Relaxed structures: In0.1875Al0.8125As0.5625P0.4375/GaAs on GaAs(001)

Each layer is strained to the substrate's lattice, and an alloy is one quasirandom cell.

A superlattice of the two layers (Al20As37Ga24In4P11), relaxed in r2SCAN:
96
Lattice="7.9917 0 0 0 7.9917 0 0 0 33.8984" pbc="T T T"
Al 0.007 3.988 0.73
Al 3.988 3.998 0.684
In 0.046 0.003 0.765
Al 3.947 7.982 0.753
As 2.025 3.994 2.143
As 5.969 3.988 2.122
P 2.105 7.981 2.247
As 5.89 7.99 2.221
Al 2.077 1.971 3.559
Al 5.922 2.014 3.584
Al 2.038 6.007 3.577
Al 5.965 5.968 3.573
P 7.984 5.918 4.832
As 0.008 2.067 4.887
P 4.014 6 4.943
P 3.994 1.981 4.989
Al 4.009 4.011 6.254
Al 7.974 4.062 6.293
Al 4.014 7.964 6.34
In 7.969 7.925 6.386
As 2.019 4.118 7.638
As 5.965 4.013 7.731
P 2.116 7.882 7.745
P 5.872 7.978 7.834
In 2.038 1.997 9.132
Al 5.947 1.977 9.141
Al 2.082 6.011 9.173
Al 5.91 6.017 9.185
As 0.007 5.927 10.489
As 7.894 2.075 10.585
P 3.99 6.001 10.617
As 4.089 1.992 10.719
Al 7.978 4.027 12.023
Al 4.009 4.068 12.018
Al 3.97 7.922 12.057
In 0.024 7.97 12.097
As 2.004 4.018 13.432
As 5.988 4.039 13.466
P 2.114 7.971 13.531
As 5.88 7.959 13.567
Al 2.072 1.977 14.824
Al 5.929 2.023 14.871
Al 2.019 6.016 14.887
Al 5.985 5.977 14.962
As 0.016 1.995 16.184
P 3.987 2.017 16.239
P 0.023 6.003 16.224
P 3.983 5.978 16.255
Ga 3.994 0.001 17.557
Ga 0.019 4.034 17.575
Ga 3.984 3.997 17.588
Ga 0.006 7.961 17.586
As 1.999 4 19.011
As 6 4.001 18.984
As 2.006 7.989 18.996
As 5.989 7.987 18.986
Ga 1.997 1.995 20.413
Ga 5.998 1.999 20.398
Ga 2.005 5.998 20.419
Ga 5.989 5.993 20.409
As 4 1.999 21.822
As 7.989 1.997 21.824
As 3.999 5.993 21.836
As 7.99 5.995 21.823
Ga 3.998 0.003 23.245
Ga 7.99 0 23.241
Ga -0.001 3.996 23.241
Ga 3.997 3.993 23.246
As 1.995 0 24.657
As 5.997 0 24.658
As 1.996 3.994 24.66
As 5.996 3.995 24.661
Ga 1.995 1.996 26.077
Ga 5.996 1.995 26.076
Ga 1.995 5.995 26.076
Ga 5.996 5.995 26.074
As 3.997 1.99 27.487
As 7.989 1.997 27.498
As 3.997 5.999 27.486
As 7.989 5.992 27.498
Ga 7.99 0 28.915
Ga 3.999 3.996 28.887
Ga 7.986 3.994 28.918
Ga 3.996 7.99 28.914
As 2.015 3.995 30.304
As 5.973 3.993 30.327
As 1.996 7.99 30.331
As 5.993 7.991 30.338
Ga 2.014 2.009 31.731
Ga 2.008 5.98 31.732
Ga 5.973 1.998 31.755
Ga 5.979 5.989 31.751
As 0.009 2.083 33.121
As 0.007 5.905 33.13
As 3.98 1.978 33.199
As 3.983 6.007 33.188
